Relaxed structures: Im-3m Li(100) on Fd-3m LaPt2(100)

5 cells of Li(100) on 2 of LaPt2(100), with [012] along [001]; the film is strained by +0.4% and +0.4% in the plane and −0.5% along its normal. The learned potential PET-MAD placed the film on the substrate, for up to three pairs of terminations. DFT then relaxed up to 6 Å on each side of the interface, with the rest of the substrate held and the rest of the film rigid, and the same atoms of each slab alone.

The interface (La12Li35Pt24), relaxed in r2SCAN+rVV10:
71
Lattice="5.516 5.516 0 -5.516 5.516 0 0 0 35.84" pbc="T T F"
La -0.008 0.01 7.011
La -0.008 5.526 7.011
Pt -1.438 2.763 7.956
Pt 1.435 2.755 7.96
Pt -1.438 8.279 7.956
Pt 1.435 8.27 7.96
La -2.763 5.52 8.908
La 2.753 5.52 8.908
Pt -0.006 1.363 9.827
Pt 0 4.152 9.829
Pt -0.006 6.879 9.827
Pt 0 9.668 9.829
La -2.757 2.763 10.845
La 2.759 2.763 10.845
Pt -4.131 5.517 11.802
Pt -1.375 5.516 11.81
Pt 1.384 5.517 11.802
Pt 4.141 5.516 11.81
La 0.012 2.761 12.797
La -0.016 8.272 12.809
Pt -2.753 4.136 13.71
Pt 2.753 6.888 13.715
Pt 2.754 4.133 13.774
Pt -2.767 6.892 13.77
La 0.008 0.009 14.757
La -0.012 5.511 14.77
Pt -1.401 2.753 15.611
Pt 1.389 8.286 15.601
Pt 1.355 2.746 15.752
Pt -1.383 8.253 15.751
La 2.764 5.427 16.726
La -2.76 5.606 16.776
Pt -0.286 1.329 17.645
Pt -0.275 4.178 17.634
Pt 0.263 6.858 17.61
Pt 0.227 9.689 17.599
Li -2.717 2.74 17.942
Li 1.509 2.759 18.439
Li -1.513 8.272 18.542
Li -4.298 5.574 19.546
Li 1.281 5.364 19.555
Li -1.162 5.752 19.614
Li 4.175 5.293 19.676
Li 0.879 8.313 19.706
Li -0.81 2.746 19.845
Li -3.122 7.768 20.92
Li 2.379 7.114 21.943
Li -2.424 4.85 21.988
Li -0.812 8.465 22.055
Li 0.028 0.687 22.184
Li 0.88 4.122 22.151
Li -1.113 2.828 23.838
Li 3.3 5.035 23.838
Li -0.01 6.138 23.838
Li -3.319 7.241 23.838
Li 1.094 9.448 23.838
Li -0.009 0.624 25.513
Li 1.094 3.933 25.513
Li -2.216 5.037 25.513
Li 2.197 7.243 25.513
Li -1.113 8.346 25.513
Li -1.11 2.834 27.176
Li 3.303 5.041 27.176
Li -0.007 6.144 27.176
Li -3.317 7.247 27.176
Li 1.096 9.454 27.176
Li -0.007 0.627 29.015
Li 1.096 3.937 29.015
Li -2.213 5.04 29.015
Li 2.2 7.246 29.015
Li -1.11 8.35 29.015

The strained slab of Im-3m Li(100) alone (Li35), relaxed in r2SCAN+rVV10:
35
Lattice="5.516 5.516 0 -5.516 5.516 0 0 0 24" pbc="T T F"
Li -0.026 0.562 6.612
Li 1.077 3.872 6.612
Li -2.233 4.975 6.612
Li 2.18 7.181 6.612
Li -1.129 8.285 6.612
Li -1.13 2.768 8.548
Li 3.283 4.974 8.548
Li -0.027 6.077 8.548
Li -3.336 7.18 8.548
Li 1.077 9.387 8.548
Li -0.027 0.56 10.331
Li 1.076 3.87 10.331
Li -2.233 4.973 10.331
Li 2.179 7.179 10.331
Li -1.13 8.282 10.331
Li -1.131 2.765 12.001
Li 3.282 4.972 12.001
Li -0.027 6.075 12.001
Li -3.337 7.178 12.001
Li 1.076 9.385 12.001
Li -0.027 0.561 13.677
Li 1.076 3.87 13.677
Li -2.234 4.974 13.677
Li 2.179 7.18 13.677
Li -1.13 8.283 13.677
Li -1.128 2.771 15.339
Li 3.285 4.978 15.339
Li -0.025 6.081 15.339
Li -3.334 7.184 15.339
Li 1.078 9.391 15.339
Li -0.025 0.564 17.178
Li 1.079 3.874 17.178
Li -2.231 4.977 17.178
Li 2.182 7.183 17.178
Li -1.128 8.287 17.178

The interface (La12Li35Pt24), relaxed in r2SCAN+rVV10:
71
Lattice="5.516 5.516 0 -5.516 5.516 0 0 0 35.84" pbc="T T F"
Pt 1.718 2.745 6.955
Pt 1.717 8.261 6.955
La -2.606 5.524 7.263
La 2.91 5.524 7.263
Pt -0.09 1.399 8.471
Pt -0.074 4.11 8.48
Pt -0.09 6.915 8.471
Pt -0.073 9.626 8.48
La -2.668 2.764 9.442
La -2.668 8.28 9.442
Pt -4.148 5.521 10.367
Pt -1.405 5.514 10.394
Pt 1.368 5.521 10.367
Pt 4.111 5.514 10.394
La 0.047 2.755 11.36
La 0.047 8.271 11.36
Pt -2.758 4.137 12.343
Pt 2.758 4.137 12.343
Pt -2.758 6.895 12.343
Pt 2.758 6.895 12.343
La -0.007 5.513 13.338
La 5.507 5.508 13.352
Pt 1.31 2.76 14.232
Pt 1.303 8.254 14.223
Pt -1.452 2.76 14.3
Pt -1.456 8.279 14.334
La 2.776 5.468 15.285
La -2.763 5.583 15.266
Pt -0.052 1.384 16.225
Pt -0.053 4.12 16.223
Pt -0.081 6.877 16.246
Pt -0.025 9.639 16.27
La 2.628 8.328 17.057
La 2.72 2.755 17.336
Pt 1.628 5.524 18.01
Pt -3.941 5.638 18.107
Li -1.174 5.367 18.181
Li 4.394 5.507 18.156
Li -0.07 2.828 18.485
Li 0.125 7.64 18.742
Li -3.712 4.005 20.047
Li 2.799 6.811 19.978
Li 1.08 4.718 20.32
Li -2.356 6.352 20.268
Li 0.382 1.032 20.369
Li -1.455 9.479 20.467
Li -1.258 3.525 21.863
Li 0.109 7.212 21.898
Li 2.085 2.643 22.288
Li -4.556 4.804 22.517
Li 3.29 5.901 22.472
Li -0.079 1.503 23.928
Li 1.024 4.813 23.928
Li -2.285 5.916 23.928
Li 2.128 8.122 23.928
Li -1.182 9.226 23.928
Li 2.128 2.608 25.604
Li -1.182 3.711 25.604
Li -4.492 4.814 25.604
Li 3.231 5.918 25.604
Li -0.079 7.021 25.604
Li -0.076 1.509 27.266
Li 1.027 4.819 27.266
Li -2.283 5.922 27.266
Li 2.13 8.128 27.266
Li -1.179 9.232 27.266
Li 2.13 2.611 29.105
Li -1.179 3.715 29.105
Li -4.489 4.818 29.105
Li 3.234 5.921 29.105
Li -0.076 7.024 29.105

The interface (La12Li35Pt24), relaxed in r2SCAN+rVV10:
71
Lattice="5.516 5.516 0 -5.516 5.516 0 0 0 35.84" pbc="T T F"
Pt -1.446 2.756 7.058
Pt 1.449 2.758 7.061
Pt -1.446 8.272 7.058
Pt 1.449 8.274 7.061
La -2.749 5.522 7.351
La 2.767 5.522 7.351
Pt 0.001 1.368 8.88
Pt 0.003 4.144 8.885
Pt 0.001 6.884 8.88
Pt 0.003 9.66 8.885
La -2.758 2.76 9.709
La 2.758 2.76 9.709
Pt -4.123 5.517 10.766
Pt -1.382 5.514 10.772
Pt 1.393 5.517 10.766
Pt 4.134 5.514 10.772
La 0 2.758 11.727
La 0 8.274 11.727
Pt -2.765 4.144 12.706
Pt 2.766 4.14 12.696
Pt -2.748 6.887 12.705
Pt 2.747 6.889 12.695
La -5.502 5.512 13.716
La -0.016 5.517 13.721
Pt -1.373 2.751 14.626
Pt 1.379 2.753 14.631
Pt -1.376 8.269 14.655
Pt 1.378 8.278 14.653
La 2.755 5.507 15.544
La -2.762 5.521 15.623
Pt 0.012 1.395 16.665
Pt -0.005 4.111 16.658
Pt -0.003 6.898 16.658
Pt 0.002 9.649 16.659
La -2.718 2.732 17.393
La 2.734 2.781 17.424
Li 1.233 5.426 18.465
Li 4.249 5.589 18.463
Li -1.183 5.451 18.595
Li -4.327 5.574 18.626
Li 0.039 8.274 18.944
Li -0.011 2.735 19.251
Li -3.167 3.985 20.568
Li -2.113 7.078 20.585
Li 1.682 6.463 20.706
Li 4.174 4.619 20.798
Li 1.811 3.654 21.654
Li -1.595 1.908 21.801
Li -0.811 4.981 21.894
Li -4.427 6.1 21.905
Li 0.161 8.268 22.125
Li 0.159 2.781 23.733
Li -3.15 3.884 23.733
Li 4.572 4.988 23.733
Li 1.262 6.091 23.733
Li -2.047 7.194 23.733
Li 2.366 3.886 25.409
Li -0.944 4.989 25.409
Li -4.253 6.093 25.409
Li 3.469 7.196 25.409
Li 0.159 8.299 25.409
Li 0.162 2.787 27.071
Li -3.148 3.89 27.071
Li 4.575 4.994 27.071
Li 1.265 6.097 27.071
Li -2.045 7.2 27.071
Li 2.368 3.89 28.91
Li -0.941 4.993 28.91
Li -4.251 6.096 28.91
Li 3.472 7.199 28.91
Li 0.162 8.302 28.91
